Relaxed point defects in NbTaK2Te4 (P-6m2)

Each is one defect in a periodic cell, named by the atoms that it adds and removes. Nearby atoms may have rearranged, and its site needn't be the most stable one. Unless it was free, the lattice is the bulk crystal's, which may come from another functional.

One Ta vacancy (K14Nb7Ta6Te28, charge -1), relaxed in r2SCAN+rVV10:
55
Lattice="7.6648 6.6379 0 -1.9162 9.9568 0 0 0 17.413" pbc="T T T"
Nb -0.009 6.636 -0.002
Nb 1.89 9.955 -0.002
Te 3.82 8.854 1.74
Te 1.916 12.171 1.742
Te 5.733 12.165 1.739
Te 0.02 2.2 1.757
Te 1.909 5.532 1.754
Te 5.74 5.561 1.76
Te -0.032 8.837 1.757
K 1.865 9.934 4.318
K 5.802 9.924 4.301
K 3.827 13.332 4.32
K 1.996 3.345 4.405
K -0.024 6.567 4.385
K 3.778 6.698 4.401
K -1.903 9.955 4.547
Te 3.858 11.035 6.71
Te 0.002 4.289 6.986
Te 3.962 4.503 7.027
Te 1.785 7.81 7.005
Te 5.667 7.797 6.972
Te 0.112 11.118 7
Te 5.742 14.244 6.971
Ta 2.05 3.348 8.705
Ta -0.071 6.48 8.705
Ta 3.756 6.779 8.705
Ta 5.507 10.06 8.704
Ta 2.177 10.162 8.706
Ta 3.861 12.94 8.706
Te 0.002 4.29 10.423
Te 3.962 4.503 10.382
Te 1.786 7.809 10.405
Te 5.669 7.796 10.434
Te 0.113 11.119 10.412
Te 5.744 14.246 10.438
Te 3.859 11.034 10.7
K -1.904 9.955 12.868
K 1.996 3.347 13.004
K -0.023 6.567 13.024
K 3.779 6.699 13.008
K 1.865 9.934 13.091
K 5.803 9.921 13.108
K 3.828 13.331 13.088
Te 5.741 5.561 15.649
Te 0.02 2.2 15.652
Te 1.909 5.532 15.656
Te -0.031 8.837 15.653
Te 3.819 8.854 15.67
Te 1.916 12.171 15.667
Te 5.733 12.165 15.67
Nb 1.918 3.324 17.411
Nb 3.826 6.644 17.411
Nb 7.658 6.643 17.411
Nb 5.761 9.948 17.411
Nb 3.827 13.307 17.411

One Ta vacancy (K14Nb7Ta6Te28, charge -3), relaxed in r2SCAN+rVV10:
55
Lattice="7.6648 6.6379 0 -1.9162 9.9568 0 0 0 17.413" pbc="T T T"
Nb 1.913 3.32 -0.001
Nb 5.76 9.945 -0.001
Nb 3.83 13.306 -0.002
Te 3.82 8.851 1.745
Te 1.918 12.167 1.747
Te 5.738 12.166 1.743
Te 0.013 2.198 1.768
Te 1.913 5.531 1.758
Te 5.75 5.554 1.773
Te -0.028 8.845 1.77
K 2.001 3.33 4.438
K -0.041 6.57 4.414
K 3.792 6.694 4.449
K 1.895 9.932 4.403
K 5.766 9.944 4.374
K 3.824 13.297 4.4
K 0.008 0.009 4.589
Te 0.019 4.314 6.943
Te 3.838 11.049 6.852
Te 3.933 4.511 6.995
Te 1.789 7.747 6.971
Te 5.673 7.811 6.986
Te 0.115 11.121 7.014
Te 5.759 14.285 6.982
Ta 2.014 3.431 8.704
Ta -0.004 6.455 8.705
Ta 3.699 6.733 8.705
Ta 2.093 9.968 8.705
Ta 5.632 10.086 8.705
Ta 3.855 13.093 8.706
Te 3.93 4.51 10.416
Te 1.788 7.747 10.438
Te 5.672 7.812 10.425
Te 0.112 11.12 10.392
Te 5.761 14.284 10.43
Te 0.019 4.313 10.466
Te 3.838 11.048 10.558
K 0.008 0.01 12.819
K 2 3.328 12.97
K -0.039 6.569 12.996
K 3.791 6.694 12.962
K 1.894 9.933 13.006
K 5.766 9.945 13.036
K 3.825 13.297 13.01
Te 0.013 2.199 15.642
Te 5.75 5.554 15.636
Te -0.029 8.846 15.639
Te 1.913 5.53 15.652
Te 3.821 8.851 15.664
Te 1.917 12.168 15.662
Te 5.738 12.165 15.667
Nb -0.005 6.646 17.411
Nb 3.834 6.637 17.411
Nb 7.658 6.64 17.411
Nb 1.888 9.95 17.411

One Ta vacancy (K14Nb7Ta6Te28, charge -2, atomic moments summing to 0.6 μB), relaxed in r2SCAN+rVV10:
55
Lattice="7.6648 6.6379 0 -1.9162 9.9568 0 0 0 17.413" pbc="T T T"
Nb 1.917 3.325 -0.002
Nb -0.009 6.636 -0.002
Nb 7.657 6.643 -0.002
Nb 5.759 9.948 -0.001
Nb 3.826 13.303 -0.002
Te 3.818 8.853 1.743
Te 1.913 12.171 1.746
Te 5.733 12.165 1.744
Te 0.017 2.202 1.761
Te 1.909 5.533 1.758
Te 5.741 5.557 1.765
Te -0.03 8.838 1.761
K 5.794 9.924 4.34
K 1.999 3.345 4.438
K -0.032 6.562 4.42
K 3.779 6.699 4.436
K 1.873 9.931 4.356
K 3.827 13.323 4.36
K -1.904 9.962 4.579
Te 3.849 11.043 6.752
Te 0.004 4.292 6.98
Te 3.954 4.506 7.018
Te 1.787 7.788 6.992
Te 5.677 7.797 6.978
Te 0.118 11.115 7.005
Te 5.747 14.279 6.982
Ta 2.043 3.372 8.705
Ta -0.038 6.474 8.705
Ta 3.733 6.769 8.704
Ta 2.161 10.078 8.705
Ta 5.512 10.062 8.704
Ta 3.881 12.994 8.705
Te 0.004 4.292 10.429
Te 3.954 4.507 10.39
Te 1.787 7.787 10.417
Te 5.676 7.798 10.431
Te 0.119 11.115 10.406
Te 5.748 14.278 10.428
Te 3.85 11.043 10.657
K -1.904 9.962 12.832
K 2 3.345 12.972
K -0.032 6.561 12.989
K 3.779 6.699 12.974
K 3.827 13.323 13.05
K 1.874 9.93 13.054
K 5.794 9.925 13.069
Te 0.017 2.203 15.649
Te 5.742 5.557 15.645
Te -0.03 8.837 15.649
Te 1.909 5.533 15.652
Te 3.819 8.853 15.667
Te 1.914 12.171 15.663
Te 5.734 12.164 15.666
Nb 3.827 6.643 17.411
Nb 1.89 9.955 17.411

One Nb vacancy (K14Nb6Ta7Te28, charge +1), loosely relaxed in r2SCAN+rVV10:
55
Lattice="7.6648 6.6379 0 -1.9162 9.9568 0 0 0 17.413" pbc="T T T"
Te 5.671 5.471 1.739
Te 3.95 8.822 1.721
Te 1.83 12.091 1.726
Te 5.722 12.278 1.75
Te -0.004 2.339 1.773
Te 1.911 5.536 1.81
Te 0.073 8.8 1.751
K 5.746 16.591 4.254
K 1.929 3.306 4.389
K -0.009 6.634 4.384
K 3.846 6.65 4.373
K 1.948 9.908 4.355
K 5.76 10.005 4.376
K 3.777 13.263 4.362
Te 0.012 4.427 6.983
Te 3.839 4.428 6.98
Te 1.925 7.743 6.979
Te 5.768 7.744 6.966
Te 0.005 11.049 6.963
Te 3.835 11.064 6.978
Te 5.748 14.39 6.963
Ta 1.926 3.296 8.704
Ta -0.005 6.641 8.703
Ta 3.849 6.639 8.703
Ta -1.909 9.949 8.703
Ta 5.753 9.949 8.703
Ta 1.915 9.952 8.704
Ta 3.842 13.276 8.704
Te 0.012 4.428 10.424
Te 3.839 4.429 10.427
Te 1.925 7.742 10.428
Te 5.769 7.744 10.44
Te 0.004 11.049 10.444
Te 3.836 11.064 10.43
Te 5.749 14.389 10.444
K 1.931 3.306 13.018
K -0.009 6.633 13.023
K 3.846 6.65 13.034
K 5.76 10.005 13.032
K 3.778 13.262 13.044
K 1.946 9.909 13.051
K 5.747 16.59 13.153
Te -0.003 2.339 15.634
Te 1.909 5.537 15.597
Te 5.67 5.47 15.668
Te 0.074 8.799 15.656
Te 3.948 8.823 15.685
Te 1.83 12.092 15.681
Te 5.721 12.28 15.658
Nb 1.889 3.418 17.41
Nb 0.073 6.607 17.411
Nb 3.757 6.559 17.409
Nb 1.984 9.85 17.41
Nb 5.805 10.1 17.409
Nb 3.711 13.247 17.411

One Nb vacancy (K14Nb6Ta7Te28, charge -2, atomic moments summing to 0.8 μB), relaxed in r2SCAN+rVV10:
55
Lattice="7.6648 6.6379 0 -1.9162 9.9568 0 0 0 17.413" pbc="T T T"
Te -0.001 2.287 1.749
Te 5.688 5.495 1.733
Te 3.943 8.828 1.731
Te 1.843 12.088 1.726
Te 1.908 5.543 1.824
Te 0.046 8.811 1.751
Te 5.717 12.268 1.752
K 7.66 6.637 4.177
K 1.929 3.299 4.323
K -0.02 6.636 4.334
K 3.845 6.653 4.32
K 1.956 9.901 4.291
K 5.777 10.01 4.308
K 3.767 13.263 4.295
Te 0.016 4.43 6.971
Te 3.835 4.428 6.969
Te 1.927 7.742 6.969
Te 5.77 7.748 6.957
Te 0.011 11.049 6.952
Te 3.842 11.065 6.964
Te 5.744 14.392 6.955
Ta 1.923 3.297 8.703
Ta -0.007 6.645 8.703
Ta 3.85 6.64 8.703
Ta -1.907 9.954 8.703
Ta 1.92 9.953 8.703
Ta 5.757 9.952 8.704
Ta 3.836 13.276 8.703
Te 0.016 4.431 10.436
Te 3.835 4.428 10.438
Te 1.927 7.741 10.437
Te 3.84 11.065 10.442
Te 5.77 7.748 10.45
Te 0.01 11.049 10.454
Te 5.745 14.392 10.451
K 1.929 3.299 13.083
K -0.021 6.637 13.073
K 3.845 6.653 13.087
K 1.955 9.901 13.116
K 5.776 10.01 13.099
K 3.767 13.263 13.111
K 7.66 6.637 13.231
Te 1.908 5.543 15.583
Te -0.001 2.287 15.658
Te 5.687 5.494 15.674
Te 0.045 8.811 15.657
Te 3.943 8.828 15.676
Te 1.845 12.089 15.681
Te 5.716 12.268 15.656
Nb 1.907 3.446 17.41
Nb 0.075 6.584 17.41
Nb 3.733 6.57 17.41
Nb 1.994 9.851 17.41
Nb 5.786 10.096 17.41
Nb 3.72 13.235 17.411

One Te vacancy (K14Nb7Ta7Te27, charge -1, atomic moments summing to 0.8 μB), loosely relaxed in r2SCAN+rVV10:
55
Lattice="7.6648 6.6379 0 -1.9162 9.9568 0 0 0 17.413" pbc="T T T"
Nb 1.771 3.281 0.03
Nb 3.825 6.63 0.022
Nb -0.014 6.654 0.021
Nb 1.913 9.966 0.025
Nb 3.825 13.278 0.032
Te 1.863 5.509 1.774
Te 5.778 5.568 1.761
Te 0.005 8.892 1.776
Te 3.919 8.862 1.756
Te 1.826 12.169 1.77
Te 5.775 12.16 1.793
K 0.002 0.108 4.248
K 1.827 3.293 4.281
K 3.815 6.628 4.315
K -0.007 6.675 4.344
K 1.959 9.942 4.318
K 5.835 9.93 4.275
K 3.812 13.276 4.301
Te 3.825 4.42 6.947
Te 3.854 11.062 6.949
Te 5.746 14.403 6.947
Te 0.007 4.428 6.959
Te 1.925 7.745 6.963
Te 5.76 7.745 6.952
Te 0.006 11.065 6.95
Ta 1.919 3.312 8.696
Ta -0.005 6.641 8.693
Ta 3.84 6.63 8.693
Ta 5.755 9.95 8.696
Ta -1.911 9.957 8.697
Ta 1.924 9.958 8.69
Ta 3.831 13.276 8.686
Te 0.009 4.428 10.433
Te 3.837 4.425 10.436
Te 1.924 7.748 10.432
Te 5.755 7.742 10.438
Te 0.013 11.062 10.438
Te 3.841 11.068 10.429
Te 5.746 14.382 10.434
K 1.907 3.307 13.095
K 0.003 6.626 13.078
K 3.823 6.645 13.114
K 1.94 9.967 13.106
K 5.757 9.959 13.086
K 3.808 13.267 13.1
K 5.749 16.582 13.089
Te 0.031 8.829 15.647
Te -0.031 2.173 15.677
Te 1.898 5.493 15.701
Te 5.742 5.514 15.678
Te 3.859 8.868 15.697
Te 1.872 12.193 15.717
Te 5.733 12.188 15.669
Nb -1.873 9.942 17.379
Nb 5.838 10.014 17.403

One interstitial K atom (K15Nb7Ta7Te28, charge +1), relaxed in r2SCAN+rVV10:
57
Lattice="7.6648 6.6379 0 -1.9162 9.9568 0 0 0 17.413" pbc="T T T"
Nb 1.904 3.326 0.006
Nb 7.652 6.643 0.009
Nb 1.906 9.955 0.01
Te -0.124 2.279 1.701
Te 5.715 5.516 1.719
Te 1.901 5.556 1.72
Te -0.015 8.723 1.706
Te 3.847 8.844 1.72
Te 2.003 12.226 1.707
Te 5.739 12.169 1.72
K -0.025 11.064 3.636
K 3.832 6.651 4.329
K -0.065 6.672 4.384
K 5.827 9.997 4.387
K 3.83 13.184 4.383
K 1.941 3.841 4.536
K 7.201 6.358 4.536
K 2.347 9.7 4.535
Te -0.019 4.431 7.043
Te 3.909 4.439 7.028
Te 1.911 7.688 7.027
Te 5.721 7.785 7.028
Te 0.019 11.061 6.964
Te 3.867 11.085 7.042
Te 5.775 14.344 7.043
Ta 1.937 3.321 8.726
Ta 1.93 9.94 8.727
Ta -1.914 9.952 8.724
Ta 0.01 6.62 8.778
Ta 3.84 6.634 8.763
Ta 5.751 9.958 8.776
Ta 3.858 13.269 8.777
Te 0.015 11.061 10.437
Te 0.025 4.408 10.493
Te 3.842 4.421 10.482
Te 5.77 7.736 10.482
Te 1.931 7.754 10.485
Te 3.828 11.054 10.496
Te 5.769 14.398 10.494
K 1.923 3.291 13.061
K 0.019 6.639 13.06
K 3.836 6.64 13.056
K 5.746 9.939 13.063
K -1.897 9.967 13.061
K 1.893 9.963 13.063
K 3.819 13.289 13.061
Te 1.921 5.505 15.642
Te 5.752 5.556 15.644
Te 3.789 8.85 15.642
Te 5.739 12.177 15.599
Te -0.011 2.21 15.664
Te -0.015 8.852 15.667
Te 1.902 12.165 15.669
Nb -0.014 6.595 17.361
Nb 3.823 6.644 17.384
Nb 5.7 9.995 17.357
Nb 3.862 13.295 17.366

One interstitial Ta atom (K14Nb7Ta8Te28, charge +1), relaxed in r2SCAN+rVV10:
57
Lattice="7.6648 6.6379 0 -1.9162 9.9568 0 0 0 17.413" pbc="T T T"
Nb 1.973 3.781 -0.001
Nb 7.251 6.492 -0.001
Nb 0.037 6.648 -0.001
Nb 3.866 6.658 -0.001
Nb 2.292 9.724 -0.001
Ta 0.014 11.078 -0.001
Nb 3.866 13.294 -0.001
Te 0.032 2.26 1.727
Te -0.042 8.861 1.73
Te 1.956 12.149 1.724
Te 5.782 12.187 1.756
Te 5.598 5.423 1.876
Te 1.926 5.747 1.873
Te 4.029 8.792 1.874
K 1.971 3.353 4.37
K -0.024 6.689 4.437
K 7.651 6.657 4.374
K 1.938 9.932 4.367
K 5.836 10 4.438
K 3.847 13.214 4.434
K 3.856 6.655 4.506
Te 0.049 4.449 6.978
Te 3.867 4.426 6.984
Te 1.936 7.766 6.985
Te 5.789 7.767 6.986
Te 0.031 11.076 6.957
Te 3.863 11.055 6.975
Te 5.76 14.404 6.976
Ta 1.948 3.313 8.706
Ta 3.86 6.645 8.705
Ta 0.013 6.657 8.705
Ta -1.876 9.972 8.705
Ta 1.932 9.974 8.705
Ta 5.791 9.976 8.705
Ta 3.86 13.266 8.705
Te 0.049 4.449 10.433
Te 3.867 4.426 10.427
Te 1.936 7.766 10.425
Te 5.789 7.767 10.425
Te 3.863 11.055 10.436
Te 5.76 14.403 10.434
Te 0.031 11.076 10.454
K 3.856 6.655 12.905
K 1.973 3.353 13.041
K -0.024 6.689 12.975
K 7.651 6.657 13.036
K 1.937 9.932 13.045
K 5.835 10 12.972
K 3.847 13.214 12.977
Te 5.599 5.423 15.535
Te 1.924 5.748 15.539
Te 4.027 8.791 15.537
Te 0.033 2.259 15.683
Te -0.044 8.861 15.679
Te 1.957 12.148 15.688
Te 5.781 12.189 15.656
Nb 5.757 9.979 17.411

One interstitial Ta atom (K14Nb7Ta8Te28, charge -1), relaxed in r2SCAN+rVV10:
57
Lattice="7.6648 6.6379 0 -1.9162 9.9568 0 0 0 17.413" pbc="T T T"
Nb 1.898 3.335 0.001
Nb -0.035 6.716 0
Nb 3.791 6.679 0
Nb 7.636 6.677 0.001
Nb 1.875 9.995 0
Nb 5.681 9.987 0.001
Nb 3.802 13.315 0
Te -0.052 2.25 1.74
Te 1.867 5.557 1.735
Te 5.714 5.569 1.747
Te 5.721 12.207 1.734
Te -0.033 8.922 1.776
Te 3.76 8.878 1.765
Te 1.911 12.183 1.761
K 1.939 3.289 4.27
K 3.767 6.597 4.33
K -0.051 6.707 4.314
K 5.663 10.009 4.317
K 7.544 6.757 4.425
K 3.911 13.349 4.369
K 1.9 10.006 4.571
Te 0.055 4.384 6.725
Te 3.836 4.3 6.878
Te 1.878 7.577 6.931
Te 5.435 7.919 6.953
Te -0.167 11.191 6.98
Te 3.942 11.268 7.005
Te 5.883 14.551 7.005
Ta 1.785 3.501 8.706
Ta 0.007 6.28 8.707
Ta 3.781 6.329 8.707
Ta 7.315 6.894 8.707
Ta 0.291 9.058 8.707
Ta 3.424 9.099 8.707
Ta 6.019 10.162 8.707
Ta 3.928 13.534 8.707
Te -0.167 11.191 10.434
Te 3.941 11.268 10.409
Te 5.883 14.55 10.409
Te 3.834 4.3 10.536
Te 1.878 7.576 10.483
Te 5.434 7.918 10.461
Te 0.055 4.384 10.689
K 1.9 10.006 12.844
K 7.544 6.757 12.99
K 3.912 13.349 13.044
K 1.938 3.289 13.143
K 3.767 6.597 13.084
K -0.05 6.706 13.1
K 5.662 10.009 13.096
Te -0.034 8.922 15.638
Te 3.76 8.879 15.649
Te -0.052 2.25 15.675
Te 1.867 5.557 15.68
Te 5.714 5.569 15.667
Te 1.91 12.183 15.653
Te 5.721 12.207 15.679

One interstitial Ta atom (K14Nb7Ta8Te28, charge -3), loosely relaxed in r2SCAN+rVV10:
57
Lattice="7.6648 6.6379 0 -1.9162 9.9568 0 0 0 17.413" pbc="T T T"
Nb 1.987 3.3 0.022
Nb -1.77 9.99 0.011
Ta 0.12 11.057 1.54
Te 1.907 5.514 1.713
Te 5.789 5.621 1.678
Te 3.754 8.866 1.658
Te 5.719 12.167 1.688
Te -0.266 2.43 1.979
Te -0.012 8.449 1.994
Te 2.19 12.602 2.162
K 3.847 6.605 4.255
K 0.015 0.017 4.378
K 1.945 9.936 4.384
K 5.513 10.021 4.417
K 1.841 3.359 4.452
K 0.026 6.406 4.479
K 4.053 13.47 4.519
Te 3.832 4.436 7.025
Te 1.941 7.731 6.995
Te 5.744 7.731 6.995
Te 0.007 11.054 7.014
Te 3.809 11.088 7.043
Te -0.033 4.39 7.065
Te 5.805 14.399 7.066
Ta 0.021 0.028 8.774
Ta 1.915 3.278 8.765
Ta 0.044 6.633 8.777
Ta 3.842 6.653 8.761
Ta 1.904 9.94 8.763
Ta 5.709 9.915 8.77
Ta 3.83 13.285 8.773
Te -0.011 4.402 10.49
Te 3.82 4.429 10.489
Te 1.937 7.745 10.51
Te 5.753 7.731 10.512
Te 0.015 11.052 10.523
Te 3.821 11.066 10.509
Te 5.761 14.392 10.497
K 1.925 3.295 13.1
K -0.02 6.61 13.05
K 3.839 6.616 13.068
K 7.654 6.66 13.119
K 1.919 9.932 13.12
K 5.776 9.959 13.097
K 3.807 13.289 13.085
Te 1.906 5.554 15.535
Te 5.741 5.548 15.616
Te -0.044 8.754 15.587
Te 3.872 8.804 15.552
Te 1.931 12.15 15.645
Te 5.7 12.179 15.599
Te 0.007 2.238 15.683
Nb -0.014 6.573 17.331
Nb 3.781 6.64 17.342
Nb 1.796 9.892 17.309
Nb 5.674 10.002 17.344
Nb 3.815 13.327 17.366

One interstitial Nb atom (K14Nb8Ta7Te28, charge +1), relaxed in r2SCAN+rVV10:
57
Lattice="7.6648 6.6379 0 -1.9162 9.9568 0 0 0 17.413" pbc="T T T"
Nb 1.972 3.778 0
Nb 7.25 6.493 -0.001
Nb 0.037 6.635 -0.001
Nb 2.289 9.722 0
Nb 0.013 11.077 -0.001
Nb 3.875 13.301 0
Te 0.021 2.264 1.726
Te -0.045 8.849 1.729
Te 1.963 12.154 1.722
Te 5.782 12.189 1.76
Te 5.6 5.427 1.877
Te 1.927 5.743 1.872
Te 4.024 8.789 1.874
K 1.97 3.35 4.367
K -0.022 6.688 4.438
K 7.654 6.658 4.371
K 1.934 9.934 4.363
K 5.833 10 4.44
K 3.847 13.216 4.435
K 3.856 6.654 4.508
Te 0.049 4.449 6.978
Te 3.868 4.425 6.983
Te 1.936 7.766 6.986
Te 5.791 7.766 6.986
Te 0.032 11.078 6.957
Te 3.862 11.055 6.976
Te 5.759 14.405 6.976
Ta 1.949 3.314 8.705
Ta 3.861 6.645 8.705
Ta 0.013 6.658 8.706
Ta -1.874 9.973 8.705
Ta 1.931 9.974 8.705
Ta 5.791 9.976 8.706
Ta 3.86 13.266 8.705
Te 0.05 4.449 10.433
Te 3.868 4.426 10.427
Te 1.936 7.766 10.425
Te 5.791 7.766 10.425
Te 3.862 11.056 10.436
Te 5.759 14.406 10.434
Te 0.032 11.078 10.454
K 3.856 6.655 12.904
K 1.972 3.349 13.044
K -0.022 6.688 12.973
K 7.654 6.658 13.039
K 1.933 9.934 13.047
K 5.833 10 12.971
K 3.848 13.216 12.976
Te 5.601 5.425 15.534
Te 1.925 5.742 15.539
Te 4.022 8.791 15.537
Te 0.022 2.263 15.684
Te -0.046 8.849 15.68
Te 1.965 12.151 15.691
Te 5.781 12.19 15.652
Nb 3.867 6.656 17.411
Nb 5.746 9.986 17.411

One interstitial Nb atom (K14Nb8Ta7Te28, charge -1), relaxed in r2SCAN+rVV10:
57
Lattice="7.6648 6.6379 0 -1.9162 9.9568 0 0 0 17.413" pbc="T T T"
Nb 1.874 3.683 0.039
Nb 3.538 6.428 0.036
Nb 0.069 6.48 0.039
Nb 6.128 7.505 0.039
Nb 2.214 9.678 0.04
Nb 5.769 10.277 0.039
Nb -0.324 10.862 0.038
Nb 3.723 13.061 0.043
Te 1.756 12.003 1.74
Te 0.006 2.396 1.822
Te 5.612 5.352 1.762
Te 0.111 8.738 1.787
Te 4.114 8.679 1.801
Te 5.706 12.296 1.888
Te 1.82 5.587 2.02
K 5.733 16.57 4.193
K 2.013 9.843 4.326
K 1.943 3.265 4.434
K 3.879 6.592 4.441
K 5.785 10.004 4.428
K 3.716 13.214 4.383
K -0.058 6.677 4.483
Te 0.026 4.415 7.024
Te 3.836 4.398 7.026
Te 1.94 7.726 7.02
Te 5.793 7.729 6.997
Te 0.012 11.006 6.981
Te 3.841 11.042 7.011
Te 5.725 14.383 6.999
Ta 1.924 3.25 8.745
Ta -0.011 6.639 8.744
Ta 3.869 6.621 8.743
Ta -1.897 9.935 8.745
Ta 1.918 9.936 8.745
Ta 5.763 9.934 8.742
Ta 3.837 13.249 8.747
Te 0.025 4.415 10.464
Te 3.833 4.4 10.465
Te 1.941 7.724 10.47
Te 5.789 7.734 10.487
Te 0.013 11.007 10.51
Te 3.842 11.038 10.48
Te 5.728 14.382 10.491
K -0.058 6.678 13.007
K 1.941 3.265 13.057
K 3.882 6.591 13.053
K 5.786 10.007 13.064
K 3.713 13.215 13.109
K 2.014 9.842 13.167
K 5.74 16.562 13.302
Te 1.819 5.583 15.468
Te 5.703 12.299 15.606
Te 0.006 2.395 15.668
Te 5.617 5.346 15.731
Te 0.113 8.735 15.708
Te 4.115 8.682 15.693
Te 1.761 12.006 15.752

One interstitial Nb atom (K14Nb8Ta7Te28, charge -3), loosely relaxed in r2SCAN+rVV10:
57
Lattice="7.6648 6.6379 0 -1.9162 9.9568 0 0 0 17.413" pbc="T T T"
Te -0.205 2.335 1.666
Te 1.919 5.47 1.661
Te 5.816 5.573 1.678
Te 0.068 8.623 1.727
Te 3.774 8.871 1.671
Te 5.746 12.186 1.699
Te 2.159 12.302 1.816
Nb -0.005 11.087 2.44
K 3.829 6.641 4.266
K -0.001 6.608 4.385
K 5.735 9.957 4.373
K 3.879 13.314 4.429
K 1.921 3.526 4.535
K 2.06 9.877 4.527
K 7.493 6.521 4.569
Te 3.858 4.45 7.048
Te 1.904 7.709 7.038
Te -0.007 11.06 7.026
Te -0.028 4.426 7.052
Te 5.705 7.754 7.051
Te 3.844 11.077 7.052
Te 5.757 14.347 7.068
Ta 1.914 3.31 8.768
Ta 0.003 6.616 8.803
Ta 3.809 6.639 8.797
Ta -1.914 9.956 8.774
Ta 1.899 9.951 8.771
Ta 5.743 9.956 8.799
Ta 3.829 13.269 8.8
Te 0.004 4.405 10.524
Te 3.818 4.424 10.517
Te 5.746 7.73 10.514
Te 1.908 7.759 10.522
Te -0.001 11.067 10.507
Te 3.817 11.057 10.523
Te 5.75 14.384 10.524
K 1.915 3.312 13.087
K 0.034 6.607 13.063
K 3.832 6.651 13.083
K 5.718 9.934 13.063
K -1.904 9.96 13.075
K 1.908 9.969 13.081
K 3.818 13.306 13.075
Te 5.747 12.178 15.526
Te -0.044 2.23 15.585
Te 1.96 5.508 15.607
Te 5.78 5.589 15.593
Te 0.006 8.806 15.574
Te 3.791 8.861 15.607
Te 1.925 12.188 15.596
Nb 1.889 3.233 17.319
Nb -0.023 6.573 17.309
Nb 3.846 6.654 17.344
Nb 1.831 9.985 17.315
Nb 5.67 10.036 17.301
Nb 3.9 13.306 17.296
Nb -1.791 10.006 17.358

One interstitial Nb atom (K14Nb8Ta7Te28, charge -2, atomic moments summing to 2.1 μB), loosely relaxed in r2SCAN+rVV10:
57
Lattice="7.6648 6.6379 0 -1.9162 9.9568 0 0 0 17.413" pbc="T T T"
Nb 1.991 3.352 0.029
Nb -1.892 9.951 0.015
Nb 0.028 11.049 1.516
Te 1.936 5.527 1.741
Te 5.748 5.581 1.717
Te 3.78 8.857 1.688
Te 5.737 12.171 1.7
Te -0.321 2.427 1.94
Te -0.029 8.435 1.995
Te 2.241 12.446 1.999
K 3.832 6.645 4.301
K -0.002 0.022 4.361
K 1.908 3.311 4.382
K 1.908 9.946 4.36
K 5.53 10.028 4.436
K 0.021 6.406 4.472
K 4.017 13.432 4.468
Te -0.012 4.384 7.045
Te 3.838 4.429 7.012
Te 1.927 7.741 7.009
Te 5.745 7.74 7.009
Te 0.006 11.059 7.021
Te 3.811 11.087 7.04
Te 5.793 14.396 7.043
Ta 0.005 0.009 8.763
Ta 1.923 3.3 8.76
Ta 0.02 6.622 8.764
Ta 3.834 6.633 8.753
Ta 1.907 9.948 8.762
Ta 5.727 9.939 8.765
Ta 3.84 13.29 8.764
Te 0.001 4.409 10.493
Te 3.832 4.424 10.49
Te 1.926 7.745 10.492
Te 5.75 7.737 10.495
Te 0.006 11.06 10.505
Te 3.827 11.069 10.501
Te 5.763 14.39 10.497
K 0.002 0.019 13.134
K 1.923 3.299 13.122
K -0.002 6.646 13.073
K 3.827 6.631 13.062
K 1.901 9.946 13.123
K 5.781 9.945 13.104
K 3.814 13.282 13.09
Te 1.914 5.551 15.57
Te 5.723 5.56 15.599
Te 3.85 8.823 15.565
Te 5.742 12.182 15.581
Te 0.017 2.234 15.712
Te -0.024 8.803 15.662
Te 1.944 12.167 15.667
Nb 5.661 10.015 17.334
Nb 3.881 13.33 17.348
Nb 0.001 6.564 17.352
Nb 3.803 6.639 17.362
Nb 1.867 9.942 17.387

One interstitial Te atom (K14Nb7Ta7Te29, charge +2), loosely relaxed in r2SCAN+rVV10:
57
Lattice="7.6648 6.6379 0 -1.9162 9.9568 0 0 0 17.413" pbc="T T T"
Nb 1.875 3.339 0.002
Nb 7.606 6.629 0.001
Nb -0.067 6.683 0.001
Nb 3.771 6.687 0.001
Nb 1.889 9.953 0
Nb 5.698 9.959 0.001
Nb 3.789 13.232 0.001
Te -0.044 2.209 1.724
Te 5.651 5.495 1.706
Te 1.851 5.584 1.712
Te -0.038 8.881 1.747
Te 1.871 12.146 1.738
Te 5.718 12.157 1.742
Te 3.791 8.867 1.77
K 1.934 3.465 4.116
K 7.459 6.558 4.131
K 3.789 6.596 4.286
K -0.063 6.689 4.258
K 5.797 9.922 4.31
K 3.843 13.248 4.256
K 1.895 9.985 4.417
Te 1.339 1.395 6.494
Te 3.839 4.201 6.911
Te 0.09 4.513 6.893
Te 1.885 7.551 6.929
Te 5.524 7.789 7.039
Te 4.027 11.19 6.961
Te 5.778 14.541 6.954
Ta -0.024 0.228 8.707
Ta 1.801 3.177 8.707
Ta 3.7 6.267 8.707
Ta -0.104 6.627 8.707
Ta 3.457 9.054 8.706
Ta 6.018 10.126 8.707
Te 0.974 10.482 8.699
Ta 3.952 13.396 8.707
Te 5.524 7.79 10.376
Te 3.84 4.202 10.503
Te 0.089 4.511 10.522
Te 1.883 7.556 10.485
Te 4.024 11.189 10.453
Te 5.779 14.541 10.46
Te 1.352 1.39 10.921
K 1.894 9.986 13
K 3.787 6.595 13.129
K 5.797 9.925 13.105
K -0.064 6.692 13.156
K 3.843 13.25 13.158
K 1.928 3.466 13.298
K 7.454 6.563 13.279
Te 3.792 8.867 15.644
Te -0.043 2.21 15.692
Te 5.652 5.495 15.709
Te 1.851 5.584 15.703
Te -0.039 8.881 15.666
Te 1.87 12.148 15.676
Te 5.718 12.158 15.672
